Relaxed structures: Pm-3m ThTe(110) on Fm-3m TaN(100)

4 cells of ThTe(110) on 9 of TaN(100), with [1-1-1] along [01-3]; the film is strained by +4.7% and −1.3% in the plane and −1.6% along its normal. The learned potential PET-MAD placed the film on the substrate, for up to three pairs of terminations. DFT then relaxed up to 6 Å on each side of the interface, with the rest of the substrate held and the rest of the film rigid, and the same atoms of each slab alone.

The interface (54 N, 54 Ta, 20 Te and 20 Th atoms), relaxed in r2SCAN+rVV10:
148
Lattice="3.1032 6.2063 0 -12.4126 3.1032 0 0 0 38.4" pbc="T T F"
N -9.587 3.003 6.749
N -6.484 3.003 6.749
N -3.381 3.003 6.749
N -0.277 3.003 6.749
N -9.587 6.106 6.749
N -6.484 6.106 6.749
N -3.381 6.106 6.749
N -0.277 6.106 6.749
N 2.826 6.106 6.749
Ta -4.934 1.448 7.11
Ta -1.831 1.448 7.11
Ta -11.14 4.551 7.11
Ta -8.037 4.551 7.11
Ta -4.934 4.551 7.11
Ta -1.831 4.551 7.11
Ta 1.272 4.551 7.11
Ta -8.037 7.654 7.11
Ta -4.934 7.654 7.11
Ta -9.547 3.025 9.036
Ta -6.444 3.025 9.036
Ta -3.341 3.025 9.036
Ta -0.238 3.025 9.036
Ta -9.547 6.128 9.036
Ta -6.444 6.128 9.036
Ta -3.341 6.128 9.036
Ta -0.238 6.128 9.036
Ta 2.865 6.128 9.036
N -4.892 1.476 9.287
N -1.789 1.476 9.287
N -11.098 4.58 9.287
N -7.995 4.58 9.287
N -4.892 4.579 9.287
N -1.789 4.579 9.287
N 1.314 4.579 9.287
N -7.995 7.683 9.287
N -4.892 7.683 9.287
N -9.61 3.011 11.29
N -6.507 3.011 11.29
N -3.404 3.011 11.29
N -0.301 3.011 11.29
N -9.61 6.114 11.29
N -6.507 6.114 11.29
N -3.404 6.114 11.29
N -0.301 6.114 11.29
N 2.802 6.114 11.29
Ta -4.947 1.462 11.502
Ta -1.844 1.462 11.502
Ta -11.154 4.565 11.502
Ta -8.05 4.565 11.502
Ta -4.947 4.565 11.502
Ta -1.844 4.565 11.502
Ta 1.259 4.565 11.502
Ta -8.05 7.668 11.502
Ta -4.947 7.668 11.502
Ta -0.066 0.153 13.483
Ta -9.358 3.288 13.454
Ta -6.23 3.267 13.471
Ta -3.144 3.258 13.477
Ta -0.068 3.261 13.487
Ta -9.37 6.341 13.482
Ta -6.241 6.331 13.472
Ta -3.131 6.347 13.477
Ta -0.037 6.353 13.471
N -7.805 7.896 13.693
N -4.702 7.915 13.689
N -4.702 1.698 13.781
N -1.615 1.698 13.791
N -10.946 4.802 13.787
N -7.808 4.794 13.793
N -4.683 4.797 13.816
N -1.599 4.805 13.795
N 1.495 4.783 13.791
N -0.137 0.068 15.745
N -9.45 3.247 15.695
N -3.156 3.219 15.727
N -0.152 3.166 15.732
N -6.288 6.231 15.704
N -0.111 6.285 15.687
N -6.311 3.168 15.781
N -9.413 6.305 15.764
N -3.157 6.348 15.766
Ta -7.845 7.835 15.867
Ta -4.825 7.829 15.853
Ta -1.694 1.611 16.037
Ta -4.69 1.658 16.035
Ta -7.854 4.74 16.014
Ta -4.751 4.697 16.013
Ta 1.374 4.725 16.034
Ta -10.965 4.793 15.999
Ta -1.643 4.742 16.051
Ta -9.259 3.168 17.887
Ta -12.22 3.396 17.946
Ta -6.415 6.366 17.9
Ta -6.254 3.098 17.986
Ta -3.239 3.174 18.035
Ta -0.013 3.32 18.025
Ta -3.457 6.129 17.964
Ta -0.068 6.355 18
Ta -9.396 6.481 17.972
N -4.753 7.802 18.044
N -7.79 7.96 18.073
N -4.859 1.488 18.279
N -1.548 1.674 18.289
N -1.689 4.804 18.307
N -10.761 4.869 18.34
N 1.6 4.967 18.279
N -4.917 4.69 18.399
N -7.85 4.779 18.384
Th -1.4 0.391 20.586
Th -1.839 6.108 20.583
Th -9.799 4.474 20.721
Th -5.827 5.142 20.769
Te -7.359 2.217 21.002
Te -3.457 2.904 21.01
Te 0.234 3.593 21.006
Te -8.273 7.393 21.008
Th -5.478 2.525 23.578
Th -1.609 3.25 23.608
Te -11.692 4.009 23.561
Te -7.816 4.805 23.593
Te -3.935 5.603 23.565
Te -0.056 6.353 23.606
Th -10.155 7.081 23.573
Th -6.264 7.911 23.567
Th -1.222 0.537 26.254
Te -7.428 2.088 26.254
Te -3.549 2.864 26.254
Te 0.33 3.64 26.254
Th -9.755 4.416 26.254
Th -5.876 5.192 26.254
Th -1.998 5.967 26.254
Te -8.204 7.519 26.254
Th -5.492 2.483 28.946
Th -1.613 3.259 28.946
Te -11.703 4.029 28.884
Te -7.824 4.805 28.884
Te -3.945 5.58 28.884
Te -0.066 6.356 28.884
Th -10.147 7.138 28.946
Th -6.268 7.913 28.946
Th -1.241 0.547 31.369
Th -9.775 4.426 31.369
Th -5.896 5.202 31.369
Th -2.017 5.978 31.369
Te -7.441 2.098 31.722
Te -3.562 2.874 31.722
Te 0.317 3.65 31.722
Te -8.217 7.529 31.722

The slab of Fm-3m TaN(100) alone (54 N and 54 Ta atoms), relaxed in r2SCAN+rVV10:
108
Lattice="3.1032 6.2063 0 -12.4126 3.1032 0 0 0 25.6" pbc="T T F"
N -9.587 3.003 7.036
N -6.484 3.003 7.036
N -3.381 3.003 7.036
N -0.277 3.003 7.036
N -9.587 6.106 7.036
N -6.484 6.106 7.036
N -3.381 6.106 7.036
N -0.277 6.106 7.036
N 2.826 6.106 7.036
Ta -4.934 1.448 7.397
Ta -1.831 1.448 7.397
Ta -11.14 4.551 7.397
Ta -8.037 4.551 7.397
Ta -4.934 4.551 7.397
Ta -1.831 4.551 7.397
Ta 1.272 4.551 7.397
Ta -8.037 7.654 7.397
Ta -4.934 7.654 7.397
Ta -9.547 3.025 9.322
Ta -6.444 3.025 9.322
Ta -3.341 3.025 9.322
Ta -0.238 3.025 9.322
Ta -9.547 6.128 9.322
Ta -6.444 6.128 9.322
Ta -3.341 6.128 9.322
Ta -0.238 6.128 9.322
Ta 2.865 6.128 9.322
N -4.892 1.476 9.574
N -1.789 1.476 9.574
N -11.098 4.58 9.574
N -7.995 4.58 9.574
N -4.892 4.579 9.574
N -1.789 4.579 9.574
N 1.314 4.579 9.574
N -7.995 7.683 9.574
N -4.892 7.683 9.574
N -9.61 3.011 11.577
N -6.507 3.011 11.577
N -3.404 3.011 11.577
N -0.301 3.011 11.577
N -9.61 6.114 11.577
N -6.507 6.114 11.577
N -3.404 6.114 11.577
N -0.301 6.114 11.577
N 2.802 6.114 11.577
Ta -4.947 1.462 11.788
Ta -1.844 1.462 11.788
Ta -11.154 4.565 11.788
Ta -8.05 4.565 11.788
Ta -4.947 4.565 11.788
Ta -1.844 4.565 11.788
Ta 1.259 4.565 11.788
Ta -8.05 7.668 11.788
Ta -4.947 7.668 11.788
Ta -0.04 0.165 13.744
Ta -6.252 3.277 13.749
Ta -9.354 6.371 13.748
Ta -3.146 6.371 13.744
Ta -9.356 3.264 13.758
Ta -3.145 3.257 13.753
Ta -0.047 3.273 13.754
Ta -6.251 6.369 13.758
Ta -0.048 6.374 13.76
N -4.711 1.714 14.041
N -10.912 4.815 14.04
N -4.7 4.812 14.039
N -1.605 4.813 14.049
N 1.502 4.817 14.044
N -7.809 7.914 14.042
N -4.701 7.916 14.05
N -1.596 1.706 14.053
N -7.812 4.815 14.054
N -0.111 0.102 16.017
N -3.237 3.15 16.033
N -9.441 3.166 16.045
N -6.314 3.227 16.032
N -0.1 3.223 16.043
N -9.45 6.266 16.017
N -6.31 6.307 16.05
N -3.231 6.288 16.012
N -0.121 6.291 16.052
Ta -4.81 1.63 16.244
Ta -10.985 4.734 16.245
Ta -4.74 4.742 16.247
Ta -1.706 4.733 16.249
Ta 1.482 4.756 16.25
Ta -7.923 7.828 16.244
Ta -1.649 1.65 16.256
Ta -7.884 4.75 16.254
Ta -4.734 7.859 16.252
Ta -0.085 0.155 18.178
Ta -9.322 3.245 18.183
Ta -3.123 3.237 18.18
Ta -6.297 3.255 18.182
Ta -0.082 3.254 18.184
Ta -9.347 6.333 18.177
Ta -3.161 6.347 18.176
Ta -6.265 6.356 18.182
Ta -0.032 6.352 18.183
N -4.714 1.705 18.521
N -10.923 4.789 18.523
N -4.717 4.774 18.535
N -7.816 7.924 18.531
N -1.61 1.688 18.611
N -7.81 4.812 18.604
N -1.607 4.823 18.572
N 1.491 4.767 18.562
N -4.713 7.875 18.593

The strained slab of Pm-3m ThTe(110) alone (20 Te and 20 Th atoms), relaxed in r2SCAN+rVV10:
40
Lattice="3.1032 6.2063 0 -12.4126 3.1032 0 0 0 24" pbc="T T F"
Te -7.462 2.183 6.523
Te -3.583 2.959 6.523
Te 0.296 3.735 6.523
Te -8.237 7.614 6.523
Th -1.255 0.632 6.809
Th -9.788 4.511 6.809
Th -5.909 5.287 6.809
Th -2.03 6.063 6.809
Th -5.522 2.571 9.268
Th -1.643 3.346 9.268
Te -11.728 4.122 9.319
Te -7.849 4.898 9.319
Te -3.97 5.673 9.319
Te -0.091 6.449 9.319
Th -10.177 7.225 9.268
Th -6.298 8.001 9.268
Th -1.252 0.629 12
Te -7.458 2.181 12
Te -3.579 2.957 12
Te 0.299 3.732 12
Th -9.786 4.508 12
Th -5.907 5.284 12
Th -2.028 6.06 12
Te -8.234 7.611 12
Te -11.733 4.121 14.63
Te -7.854 4.897 14.63
Te -3.975 5.673 14.63
Te -0.096 6.449 14.63
Th -5.523 2.575 14.692
Th -1.644 3.351 14.692
Th -10.177 7.23 14.692
Th -6.299 8.006 14.692
Th -1.272 0.639 17.115
Th -9.805 4.518 17.115
Th -5.926 5.294 17.115
Th -2.047 6.07 17.115
Te -7.471 2.191 17.468
Te -3.592 2.966 17.468
Te 0.286 3.742 17.468
Te -8.247 7.621 17.468
